Relaxed structures from a DFT study of Sn at the coincidence interface of Mo(110) with β-Si3N4(0001)

They can include metastable forms and reference structures, such as a clean host or a free molecule. Learned potentials proposed many of the starting structures, and made any amorphous part.

A periodic cell (Mo89N64Si48Sn), relaxed in r2SCAN with the first 43 atoms held:
202
Lattice="0 7.7175 0 -13.6428 0 0 -1.589 -1.1952 25.0863" pbc="T T T"
Mo -8.42 0.877 0.298
Mo -11.044 1.123 0.42
Mo -5.679 1.087 0.377
Mo -12.134 3.573 0.398
Mo -6.43 3.648 0.365
Mo -1.152 3.65 0.389
Mo -9.145 3.692 0.401
Mo -12.894 6.326 0.419
Mo -1.97 6.362 0.403
Mo -0.095 1.065 0.539
Mo -3.803 3.901 0.468
Mo -4.747 6.328 0.488
Mo -2.956 1.171 0.599
Mo -10.226 6.048 0.669
Mo -7.429 6.262 0.733
N -11.529 1.501 22.033
N -2.222 1.028 22.066
N -6.637 1.457 22.091
Si -14.833 2.458 22.116
N -9.056 4.964 22.099
N -4.761 5.199 22.065
N -13.46 5.405 22.12
Si -10.848 -0.092 22.189
Si -8.401 1.648 22.213
Si -4.013 3.615 22.18
N -2.261 3.849 22.215
Si -1.586 5.47 22.223
Si -7.99 6.339 22.232
N -9.079 0.025 22.329
N -4.514 -0.034 23.431
Si -12.052 2.371 23.426
N -13.751 2.521 23.428
Si -2.784 0.249 23.51
Si -5.623 1.343 23.496
Si -12.49 5.491 23.542
Si -5.175 6.053 23.508
N -11.491 -0.788 23.635
N -8.998 2.539 23.582
N -4.45 2.666 23.573
N -11.335 4.028 23.596
Si -9.538 4.213 23.588
N -6.906 6.341 23.62
N -2.11 6.243 23.74
Mo -10.159 2.344 2.574
Mo -7.414 2.385 2.597
Mo -0.176 4.962 2.6
Mo -11.987 7.503 2.64
Mo -6.506 -0.12 2.72
Mo -12.908 2.378 2.692
Mo -4.71 2.427 2.672
Mo -1.979 2.433 2.658
Mo -11.085 4.898 2.676
Mo -8.317 4.911 2.74
Mo -5.6 4.954 2.72
Mo -2.891 4.999 2.672
Mo -9.254 7.533 2.682
Mo -3.815 7.543 2.677
Mo -1.079 7.525 2.668
Mo -13.816 1.09 4.882
Mo -11.08 1.074 4.891
Mo -8.364 1.088 4.881
Mo -5.615 1.101 4.885
Mo -2.894 1.096 4.904
Mo -12 3.636 4.887
Mo -9.257 3.64 4.876
Mo -6.525 3.655 4.906
Mo -3.793 3.671 4.908
Mo -1.084 3.669 4.891
Mo -12.903 6.223 4.877
Mo -10.176 6.222 4.889
Mo -7.441 6.237 4.913
Mo -4.718 6.234 4.912
Mo -1.984 6.239 4.903
Mo -12.002 -0.217 7.094
Mo -9.26 -0.213 7.11
Mo -6.534 -0.202 7.138
Mo -3.801 -0.197 7.133
Mo -1.093 -0.197 7.12
Mo -12.911 2.365 7.112
Mo -10.174 2.352 7.095
Mo -7.432 2.369 7.107
Mo -4.707 2.38 7.121
Mo -1.987 2.371 7.137
Mo -13.828 4.923 7.115
Mo -11.084 4.916 7.099
Mo -8.367 4.935 7.118
Mo -5.611 4.95 7.141
Mo -2.897 4.956 7.148
Mo -12.941 6.168 9.23
Mo -5.639 1.021 9.318
Mo -11.064 1.088 9.315
Mo -8.35 1.087 9.327
Mo -11.969 3.599 9.342
Mo -9.241 3.64 9.301
Mo -6.541 3.67 9.298
Mo -10.185 6.176 9.345
Mo -13.828 1.106 9.367
Mo -2.929 1.059 9.366
Mo -3.804 3.659 9.39
Mo -1.102 3.652 9.387
Mo -7.445 6.206 9.353
Mo -4.753 6.218 9.428
Mo -2.038 6.223 9.394
Mo -9.207 -0.203 11.407
Mo -4.772 2.397 11.388
Sn -12.128 -0.341 11.48
Mo -1.179 -0.196 11.51
Mo -7.416 2.403 11.475
Mo -10.925 4.824 11.547
Mo -13.595 4.893 11.462
Mo -6.521 -0.107 11.63
Mo -10.228 2.348 11.583
Mo -12.924 2.358 11.611
Mo -8.328 4.806 11.576
Mo -5.681 5.033 11.642
Mo -2.081 2.283 11.73
Mo -2.895 4.983 11.657
Mo -3.831 -0.091 11.78
N -2.381 0.689 13.131
N -6.76 1.344 13.442
N -2.344 3.655 13.374
Si -1.366 6.087 13.446
N -11.446 1.593 13.467
Si -4.093 3.523 13.503
N -9.083 4.999 13.534
N -4.656 5.19 13.498
Si -10.864 -0.054 13.628
Si -8.488 1.646 13.581
Si -14.281 3.365 13.598
Si -7.989 6.364 13.576
N -9.134 0.003 13.671
N -13.648 5.031 13.771
N -4.586 0.024 14.715
Si -2.829 0.266 14.804
Si -5.685 1.41 14.835
Si -12 2.344 14.926
N -11.336 3.962 14.888
Si -9.582 4.124 14.918
Si -5.238 6.106 14.861
N -13.75 2.519 15.006
N -8.888 2.521 15.019
N -4.6 2.779 14.98
Si -12.433 5.301 14.998
N -6.992 6.293 14.998
N -2.029 6.447 14.987
N -11.466 6.766 14.978
N -2.307 1.1 16.281
N -6.617 1.443 16.344
Si -1.213 2.48 16.34
N -2.264 3.9 16.291
N -4.764 5.291 16.344
Si -10.851 -0.144 16.427
N -9.091 0.026 16.401
N -11.56 1.463 16.374
Si -8.371 1.641 16.419
Si -4.032 3.684 16.36
N -9.099 4.939 16.393
N -13.421 5.354 16.436
Si -1.544 5.511 16.374
Si -8.024 6.329 16.416
N -4.556 0.03 17.735
Si -2.799 0.229 17.744
Si -5.606 1.447 17.772
Si -12.105 2.302 17.794
N -13.876 2.432 17.793
N -4.541 2.854 17.805
N -11.384 3.911 17.815
Si -9.616 4.093 17.825
Si -5.272 6.134 17.786
N -2.046 6.35 17.818
N -8.852 2.501 17.852
Si -12.429 5.33 17.857
N -7.036 6.307 17.851
N -11.364 6.737 17.859
N -2.282 1.043 19.205
N -11.596 1.457 19.226
N -6.593 1.474 19.226
Si -1.227 2.459 19.226
N -2.27 3.879 19.243
N -4.791 5.273 19.226
Si -10.835 -0.134 19.294
N -9.077 0.04 19.319
Si -8.356 1.65 19.291
Si -4.029 3.681 19.255
N -9.097 4.928 19.263
N -13.431 5.364 19.282
Si -1.562 5.494 19.276
Si -8.03 6.334 19.3
Si -2.798 0.196 20.647
Si -12.101 2.331 20.636
N -13.866 2.458 20.646
N -11.357 -0.957 20.742
N -4.559 0.009 20.676
Si -5.605 1.433 20.664
N -8.859 2.491 20.73
N -4.52 2.818 20.69
N -11.382 3.94 20.72
Si -9.604 4.095 20.706
Si -12.428 5.36 20.708
Si -5.277 6.11 20.673
N -7.034 6.319 20.735
N -2.073 6.311 20.732

A periodic cell (Mo89N64Si48Sn), relaxed in r2SCAN with the first 43 atoms held:
202
Lattice="0 7.7175 0 -13.6428 0 0 -1.589 -1.1952 25.0863" pbc="T T T"
Mo -8.42 0.877 0.298
Mo -11.044 1.123 0.42
Mo -5.679 1.087 0.377
Mo -12.134 3.573 0.398
Mo -6.43 3.648 0.365
Mo -1.152 3.65 0.389
Mo -9.145 3.692 0.401
Mo -12.894 6.326 0.419
Mo -1.97 6.362 0.403
Mo -0.095 1.065 0.539
Mo -3.803 3.901 0.468
Mo -4.747 6.328 0.488
Mo -2.956 1.171 0.599
Mo -10.226 6.048 0.669
Mo -7.429 6.262 0.733
N -11.529 1.501 22.033
N -2.222 1.028 22.066
N -6.637 1.457 22.091
Si -14.833 2.458 22.116
N -9.056 4.964 22.099
N -4.761 5.199 22.065
N -13.46 5.405 22.12
Si -10.848 -0.092 22.189
Si -8.401 1.648 22.213
Si -4.013 3.615 22.18
N -2.261 3.849 22.215
Si -1.586 5.47 22.223
Si -7.99 6.339 22.232
N -9.079 0.025 22.329
N -4.514 -0.034 23.431
Si -12.052 2.371 23.426
N -13.751 2.521 23.428
Si -2.784 0.249 23.51
Si -5.623 1.343 23.496
Si -12.49 5.491 23.542
Si -5.175 6.053 23.508
N -11.491 -0.788 23.635
N -8.998 2.539 23.582
N -4.45 2.666 23.573
N -11.335 4.028 23.596
Si -9.538 4.213 23.588
N -6.906 6.341 23.62
N -2.11 6.243 23.74
Mo -10.155 2.357 2.575
Mo -7.413 2.399 2.599
Mo -0.171 4.974 2.603
Mo -11.981 7.518 2.636
Mo -6.502 -0.11 2.719
Mo -12.905 2.39 2.695
Mo -4.705 2.436 2.675
Mo -1.975 2.445 2.657
Mo -11.083 4.91 2.686
Mo -8.314 4.924 2.742
Mo -5.599 4.963 2.721
Mo -2.888 5.01 2.676
Mo -9.25 7.549 2.679
Mo -1.073 7.532 2.674
Mo -3.817 7.551 2.673
Mo -13.804 1.109 4.884
Mo -11.083 1.099 4.9
Mo -8.354 1.107 4.879
Mo -5.611 1.12 4.889
Mo -2.888 1.115 4.906
Mo -11.989 3.658 4.882
Mo -9.256 3.658 4.885
Mo -6.518 3.675 4.908
Mo -3.789 3.693 4.902
Mo -1.07 3.695 4.887
Mo -12.895 6.247 4.889
Mo -10.174 6.247 4.892
Mo -7.438 6.255 4.913
Mo -4.704 6.251 4.919
Mo -1.983 6.268 4.898
Mo -11.981 -0.18 7.11
Mo -9.255 -0.175 7.107
Mo -6.523 -0.181 7.141
Mo -3.796 -0.176 7.135
Mo -1.075 -0.17 7.12
Mo -12.904 2.403 7.133
Mo -10.161 2.383 7.097
Mo -7.428 2.404 7.117
Mo -4.704 2.397 7.118
Mo -1.998 2.381 7.085
Mo -13.794 4.991 7.083
Mo -11.077 4.962 7.109
Mo -8.355 4.963 7.113
Mo -5.606 4.981 7.133
Mo -2.882 4.981 7.162
Mo -5.635 1.041 9.32
Mo -11.085 1.105 9.324
Mo -8.338 1.123 9.318
Mo -9.258 3.669 9.329
Mo -6.536 3.695 9.3
Mo -12.892 6.234 9.322
Mo -10.168 6.231 9.345
Mo -7.441 6.226 9.343
Mo -13.8 1.08 9.354
Mo -2.897 1.098 9.368
Mo -11.898 3.65 9.382
Mo -3.872 3.695 9.398
Sn -1.089 3.687 9.449
Mo -4.739 6.257 9.441
Mo -2.045 6.32 9.427
Mo -9.197 -0.145 11.406
Mo -4.779 2.396 11.386
Mo -12.022 -0.142 11.487
Mo -7.417 2.421 11.485
Mo -1.039 -0.193 11.564
Mo -6.513 -0.099 11.625
Mo -10.202 2.325 11.603
Mo -12.903 2.366 11.611
Mo -8.325 4.836 11.55
Mo -13.512 4.988 11.591
Mo -10.981 5.046 11.612
Mo -5.682 5.047 11.652
Mo -2.886 5.002 11.685
Mo -3.822 -0.066 11.816
Mo -2.065 2.215 11.758
N -2.351 0.672 13.16
N -11.572 1.417 13.335
N -6.794 1.332 13.447
N -2.363 3.637 13.362
Si -4.107 3.504 13.499
N -9.15 4.983 13.518
N -4.641 5.185 13.489
Si -1.349 6.111 13.49
Si -10.897 -0.311 13.58
Si -8.534 1.597 13.577
Si -14.309 3.349 13.599
Si -8.017 6.33 13.568
N -9.172 -0.042 13.668
N -13.676 5.005 13.825
N -4.598 0.016 14.696
Si -2.84 0.257 14.825
Si -5.708 1.401 14.828
Si -12.047 2.224 14.857
N -11.366 3.849 14.852
Si -9.616 4.073 14.902
Si -5.246 6.093 14.851
N -13.785 2.462 14.986
N -8.917 2.475 15.015
N -4.62 2.769 14.978
Si -12.44 5.213 15.031
N -7.006 6.255 14.982
N -2.043 6.438 15.018
N -11.454 6.656 15.032
N -2.329 1.088 16.295
N -11.588 1.398 16.338
N -6.629 1.423 16.342
Si -1.226 2.458 16.339
N -2.276 3.879 16.289
N -4.771 5.28 16.337
Si -10.856 -0.199 16.43
N -9.097 -0.013 16.402
Si -8.385 1.605 16.417
Si -4.045 3.67 16.356
N -9.115 4.898 16.375
Si -1.553 5.486 16.391
Si -8.037 6.289 16.406
N -13.434 5.297 16.461
N -4.567 0.015 17.733
Si -2.81 0.212 17.753
Si -5.616 1.433 17.77
Si -12.111 2.267 17.764
N -13.883 2.407 17.784
N -8.863 2.471 17.848
N -4.553 2.843 17.804
N -11.389 3.878 17.801
Si -9.623 4.064 17.818
Si -5.281 6.118 17.781
N -7.046 6.278 17.841
N -2.051 6.335 17.828
Si -12.433 5.298 17.871
N -11.367 6.704 17.876
N -2.289 1.033 19.207
N -11.602 1.439 19.213
N -6.598 1.462 19.226
Si -1.228 2.446 19.223
N -2.272 3.867 19.241
N -4.794 5.264 19.223
Si -10.839 -0.151 19.296
N -9.08 0.023 19.321
Si -8.361 1.633 19.292
Si -4.033 3.671 19.253
N -9.1 4.908 19.254
N -13.434 5.345 19.294
Si -1.564 5.481 19.284
Si -8.035 6.316 19.294
Si -12.101 2.321 20.625
N -13.866 2.449 20.643
N -11.358 -0.964 20.748
N -4.562 0.003 20.676
Si -2.801 0.191 20.651
Si -5.607 1.428 20.663
N -8.861 2.483 20.728
N -4.523 2.813 20.691
N -11.381 3.932 20.716
Si -9.604 4.088 20.705
Si -12.427 5.352 20.713
Si -5.279 6.104 20.67
N -7.037 6.31 20.73
N -2.076 6.306 20.734

A periodic cell (Mo89N64Si48Sn), relaxed in r2SCAN with the first 43 atoms held:
202
Lattice="0 7.7175 0 -13.6428 0 0 -1.589 -1.1952 25.0863" pbc="T T T"
Mo -8.42 0.877 0.298
Mo -11.044 1.123 0.42
Mo -5.679 1.087 0.377
Mo -12.134 3.573 0.398
Mo -6.43 3.648 0.365
Mo -1.152 3.65 0.389
Mo -9.145 3.692 0.401
Mo -12.894 6.326 0.419
Mo -1.97 6.362 0.403
Mo -0.095 1.065 0.539
Mo -3.803 3.901 0.468
Mo -4.747 6.328 0.488
Mo -2.956 1.171 0.599
Mo -10.226 6.048 0.669
Mo -7.429 6.262 0.733
N -11.529 1.501 22.033
N -2.222 1.028 22.066
N -6.637 1.457 22.091
Si -14.833 2.458 22.116
N -9.056 4.964 22.099
N -4.761 5.199 22.065
N -13.46 5.405 22.12
Si -10.848 -0.092 22.189
Si -8.401 1.648 22.213
Si -4.013 3.615 22.18
N -2.261 3.849 22.215
Si -1.586 5.47 22.223
Si -7.99 6.339 22.232
N -9.079 0.025 22.329
N -4.514 -0.034 23.431
Si -12.052 2.371 23.426
N -13.751 2.521 23.428
Si -2.784 0.249 23.51
Si -5.623 1.343 23.496
Si -12.49 5.491 23.542
Si -5.175 6.053 23.508
N -11.491 -0.788 23.635
N -8.998 2.539 23.582
N -4.45 2.666 23.573
N -11.335 4.028 23.596
Si -9.538 4.213 23.588
N -6.906 6.341 23.62
N -2.11 6.243 23.74
Mo -10.15 2.364 2.572
Mo -7.407 2.411 2.597
Mo -1.969 2.454 2.648
Mo -0.165 4.983 2.595
Mo -11.977 7.522 2.636
Mo -6.5 -0.095 2.71
Mo -12.898 2.4 2.689
Mo -4.702 2.448 2.668
Mo -11.076 4.914 2.678
Mo -8.31 4.932 2.742
Mo -5.592 4.978 2.719
Mo -2.879 5.02 2.666
Mo -1.068 7.545 2.663
Mo -9.245 7.557 2.673
Mo -3.808 7.563 2.673
Mo -13.792 1.131 4.871
Mo -11.059 1.119 4.883
Mo -8.348 1.125 4.876
Mo -5.603 1.135 4.878
Mo -2.876 1.136 4.89
Mo -11.98 3.682 4.881
Mo -9.245 3.68 4.881
Mo -6.512 3.691 4.902
Mo -3.773 3.709 4.893
Mo -1.059 3.716 4.886
Mo -12.879 6.267 4.87
Mo -10.164 6.267 4.891
Mo -7.43 6.274 4.908
Mo -4.707 6.269 4.895
Mo -1.968 6.28 4.892
Mo -11.976 -0.149 7.106
Mo -9.238 -0.147 7.105
Mo -6.511 -0.148 7.13
Mo -3.773 -0.146 7.115
Mo -1.049 -0.148 7.095
Mo -12.876 2.434 7.096
Mo -10.149 2.422 7.099
Mo -7.415 2.434 7.105
Mo -4.69 2.438 7.099
Mo -1.958 2.439 7.097
Mo -13.782 5.003 7.116
Mo -11.058 4.988 7.106
Mo -8.342 4.998 7.108
Mo -5.584 5.003 7.126
Mo -2.879 5.016 7.125
Mo -5.624 1.087 9.294
Mo -2.922 1.095 9.253
Mo -13.788 1.178 9.311
Mo -11.056 1.169 9.308
Mo -8.315 1.157 9.318
Mo -9.237 3.709 9.333
Mo -6.527 3.737 9.286
Mo -1.023 3.782 9.314
Mo -12.847 6.294 9.307
Mo -10.148 6.268 9.346
Mo -7.416 6.265 9.342
Mo -11.947 3.72 9.377
Mo -3.787 3.734 9.356
Mo -4.718 6.281 9.408
Mo -1.961 6.307 9.375
Mo -4.776 2.431 11.342
Mo -9.171 -0.109 11.396
Mo -0.994 -0.152 11.467
Mo -12.002 -0.056 11.452
Mo -7.396 2.439 11.497
Sn -1.998 2.391 11.507
Mo -8.31 4.864 11.538
Mo -13.624 5.119 11.546
Mo -6.458 -0.079 11.628
Mo -10.166 2.398 11.588
Mo -12.845 2.467 11.566
Mo -10.96 5.101 11.617
Mo -3.732 -0.042 11.658
Mo -5.654 5.082 11.652
Mo -2.942 5.066 11.65
N -2.227 0.097 13.279
N -11.561 1.431 13.34
N -2.347 3.648 13.37
N -6.789 1.32 13.457
Si -4.097 3.467 13.511
N -9.2 5.006 13.499
N -4.688 5.123 13.52
Si -1.635 6.093 13.539
Si -10.905 -0.28 13.572
Si -8.522 1.611 13.585
Si -14.277 3.442 13.585
Si -8.042 6.336 13.57
N -9.175 -0.022 13.656
N -13.744 5.157 13.798
N -4.635 -0.033 14.762
Si -5.707 1.364 14.848
Si -12.066 2.248 14.842
N -11.412 3.887 14.83
Si -2.88 0.095 14.906
Si -9.654 4.093 14.893
Si -5.281 6.045 14.872
N -13.806 2.497 14.96
N -8.931 2.497 15.012
N -4.61 2.719 14.988
Si -12.495 5.267 15.015
N -7.041 6.237 14.983
N -11.478 6.686 15.023
N -2.206 6.242 15.149
N -2.307 0.997 16.302
N -11.603 1.418 16.326
Si -1.241 2.395 16.329
N -2.301 3.788 16.349
Si -10.876 -0.182 16.423
N -9.116 -0.002 16.398
N -6.645 1.41 16.353
Si -8.398 1.614 16.416
Si -4.069 3.621 16.373
N -9.149 4.907 16.374
N -4.822 5.219 16.356
Si -8.064 6.292 16.408
N -13.459 5.289 16.471
Si -1.589 5.387 16.47
N -4.577 -0.022 17.748
Si -2.815 0.162 17.776
Si -5.628 1.399 17.781
Si -12.122 2.268 17.762
N -13.891 2.378 17.777
N -4.564 2.802 17.825
N -11.402 3.878 17.805
Si -9.639 4.065 17.819
Si -5.303 6.084 17.788
N -7.067 6.273 17.841
N -8.872 2.476 17.851
Si -12.445 5.297 17.87
N -2.076 6.282 17.881
N -11.387 6.711 17.869
N -2.29 1.009 19.211
N -11.604 1.441 19.21
N -6.609 1.443 19.235
Si -1.233 2.423 19.221
N -4.813 5.237 19.231
Si -10.85 -0.152 19.292
N -9.092 0.022 19.319
Si -8.37 1.63 19.292
Si -4.041 3.648 19.26
N -2.278 3.842 19.267
N -9.113 4.909 19.255
N -13.438 5.333 19.303
Si -1.569 5.454 19.319
Si -8.048 6.315 19.296
Si -12.103 2.319 20.624
N -13.867 2.439 20.642
N -11.362 -0.964 20.748
N -4.566 -0.007 20.679
Si -2.806 0.183 20.658
Si -5.612 1.417 20.666
N -8.863 2.482 20.73
N -4.527 2.8 20.702
N -11.382 3.928 20.721
Si -9.607 4.086 20.706
Si -12.425 5.348 20.715
Si -5.286 6.095 20.668
N -7.043 6.307 20.73
N -2.083 6.298 20.752

A slab (Mo89N64Si48Sn), relaxed in r2SCAN with the first 43 atoms held:
202
Lattice="0 7.7175 0 -13.6428 0 0 0 0 36.51" pbc="T T F"
N -2.222 1.028 15.489
N -11.529 1.501 15.456
N -6.637 1.457 15.515
Si -1.19 2.458 15.539
N -9.056 4.964 15.523
N -4.761 5.199 15.489
N -13.46 5.405 15.544
Si -8.401 1.648 15.637
Si -4.013 3.615 15.604
N -2.261 3.849 15.639
Si -1.586 5.47 15.646
Si -10.848 7.625 15.613
Si -7.99 6.339 15.655
N -9.079 0.025 15.752
Si -12.052 2.371 16.849
Si -2.784 0.249 16.934
Si -5.623 1.343 16.92
N -0.108 2.521 16.851
Si -5.175 6.053 16.932
N -4.514 7.683 16.855
N -8.998 2.539 17.006
N -4.45 2.666 16.996
N -11.335 4.028 17.02
Si -9.538 4.213 17.011
Si -12.49 5.491 16.966
N -6.906 6.341 17.044
N -11.491 6.929 17.059
N -2.11 6.243 17.164
Mo -10.009 7.399 18.808
Mo -0.08 2.378 18.908
Mo -10.734 2.497 18.911
Mo -8.019 2.453 18.875
Mo -2.741 2.455 18.899
Mo -0.84 5.131 18.929
Mo -3.559 5.167 18.913
Mo -12.633 7.645 18.93
Mo -7.268 7.608 18.887
Mo -5.392 2.706 18.978
Mo -6.336 5.132 18.998
Mo -1.684 7.586 19.049
Mo -4.545 7.692 19.109
Mo -11.815 4.852 19.179
Mo -9.018 5.067 19.243
N -2.411 3.795 6.497
N -9.098 0.029 6.713
N -1.874 0.23 6.808
N -11.558 1.438 6.895
N -6.64 1.445 6.903
N -9.15 4.946 6.907
N -4.886 5.223 6.893
Si -10.787 0.059 7.145
Si -8.218 1.483 7.145
Si -3.952 3.921 7.079
N -0.086 5.213 7.13
Si -8.27 6.264 7.15
Si -1.348 6.433 7.173
Si -0.992 3.718 7.252
N -4.593 0.026 8.236
Si -5.609 1.453 8.236
Si -12.1 2.283 8.239
Si -5.3 6.111 8.23
Si -2.848 0.131 8.269
N -0.217 2.624 8.312
N -4.47 2.808 8.322
N -11.401 3.899 8.256
Si -9.632 4.082 8.262
N -11.387 6.699 8.35
N -8.932 2.447 8.364
Si -12.441 5.278 8.379
N -7.088 6.366 8.372
N -2.233 6.224 8.6
N -2.277 1.004 9.722
Si -1.247 2.401 9.744
N -2.271 3.824 9.747
N -9.125 0.025 9.761
N -11.676 1.431 9.753
N -6.596 1.494 9.769
Si -8.353 1.641 9.827
Si -4.068 3.679 9.781
N -9.121 4.884 9.785
N -4.857 5.258 9.765
N -13.419 5.354 9.848
Si -8.071 6.301 9.833
Si -10.896 7.575 9.832
Si -1.565 5.427 9.913
N -4.567 0.004 11.194
Si -2.807 0.184 11.187
Si -5.607 1.429 11.198
Si -12.132 2.286 11.191
N -0.251 2.417 11.191
N -4.537 2.831 11.228
N -11.397 3.889 11.229
Si -9.633 4.071 11.231
Si -5.298 6.115 11.199
N -8.873 2.477 11.256
Si -12.432 5.311 11.273
N -7.071 6.307 11.255
N -2.06 6.304 11.317
N -11.371 6.725 11.268
N -2.283 1.023 12.634
N -11.609 1.448 12.632
Si -1.235 2.44 12.641
N -4.817 5.254 12.648
N -9.089 0.032 12.725
N -6.601 1.466 12.653
Si -8.361 1.639 12.706
Si -4.037 3.67 12.676
N -2.274 3.861 12.685
N -9.107 4.912 12.673
N -13.426 5.346 12.71
Si -1.56 5.468 12.746
Si -8.046 6.324 12.715
Si -10.847 7.578 12.706
Si -12.103 2.324 14.05
N -4.564 0 14.108
Si -2.805 0.191 14.077
Si -5.608 1.426 14.087
N -0.224 2.45 14.062
N -8.862 2.483 14.147
N -4.523 2.81 14.117
N -11.38 3.932 14.144
Si -9.604 4.088 14.126
Si -12.423 5.352 14.132
Si -5.284 6.102 14.091
N -7.044 6.315 14.15
N -2.078 6.306 14.178
N -11.358 6.758 14.162
Mo -11.743 1.159 21.085
Mo -9.006 1.202 21.113
Mo -1.756 3.778 21.106
Mo -13.566 6.318 21.147
Mo -6.294 1.243 21.183
Mo -3.561 1.249 21.157
Mo -0.845 1.194 21.21
Mo -12.667 3.711 21.196
Mo -7.189 3.771 21.233
Mo -4.47 3.816 21.184
Mo -10.841 6.348 21.193
Mo -2.657 6.342 21.182
Mo -8.091 6.415 21.227
Mo -5.401 6.362 21.185
Mo -9.901 3.727 21.253
Mo -13.568 2.469 23.4
Mo -10.838 2.471 23.406
Mo -8.103 2.483 23.42
Mo -5.369 2.495 23.404
Mo -2.648 2.5 23.404
Mo -11.758 5.057 23.415
Mo -9.031 5.067 23.432
Mo -6.296 5.062 23.416
Mo -3.561 5.068 23.398
Mo -0.832 5.054 23.396
Mo -12.653 7.622 23.414
Mo -9.937 7.642 23.393
Mo -7.203 7.645 23.396
Mo -4.469 7.644 23.41
Mo -1.747 7.634 23.386
Mo -11.747 1.194 25.631
Mo -9.029 1.197 25.644
Mo -6.289 1.207 25.631
Mo -3.557 1.212 25.625
Mo -0.829 1.213 25.631
Mo -12.658 3.772 25.628
Mo -9.933 3.768 25.634
Mo -7.2 3.775 25.636
Mo -4.468 3.783 25.635
Mo -1.74 3.781 25.627
Mo -10.844 6.34 25.649
Mo -8.114 6.347 25.64
Mo -13.572 6.352 25.633
Mo -5.381 6.359 25.628
Mo -2.642 6.356 25.635
Mo -13.572 2.485 27.861
Mo -10.857 2.494 27.893
Mo -8.108 2.473 27.86
Mo -5.38 2.495 27.87
Mo -2.655 2.501 27.87
Mo -11.744 5.067 27.866
Mo -9.014 5.054 27.878
Mo -6.288 5.058 27.872
Mo -3.567 5.079 27.854
Mo -0.817 5.061 27.888
Mo -12.659 7.636 27.875
Mo -9.931 7.614 27.872
Mo -7.202 7.634 27.866
Mo -4.47 7.637 27.863
Mo -1.746 7.657 27.867
Mo -11.679 1.13 29.991
Mo -9.013 1.154 30.008
Mo -6.294 1.215 29.99
Mo -3.557 1.215 29.997
Mo -0.802 1.253 30.021
Mo -9.831 3.717 29.99
Mo -7.193 3.774 30.01
Mo -4.472 3.783 30.01
Mo -1.838 3.835 29.981
Mo -10.87 6.303 30.024
Mo -8.115 6.341 29.997
Mo -5.374 6.338 29.989
Mo -13.64 6.421 29.988
Mo -2.659 6.406 30.003
Sn -12.658 3.777 30.52
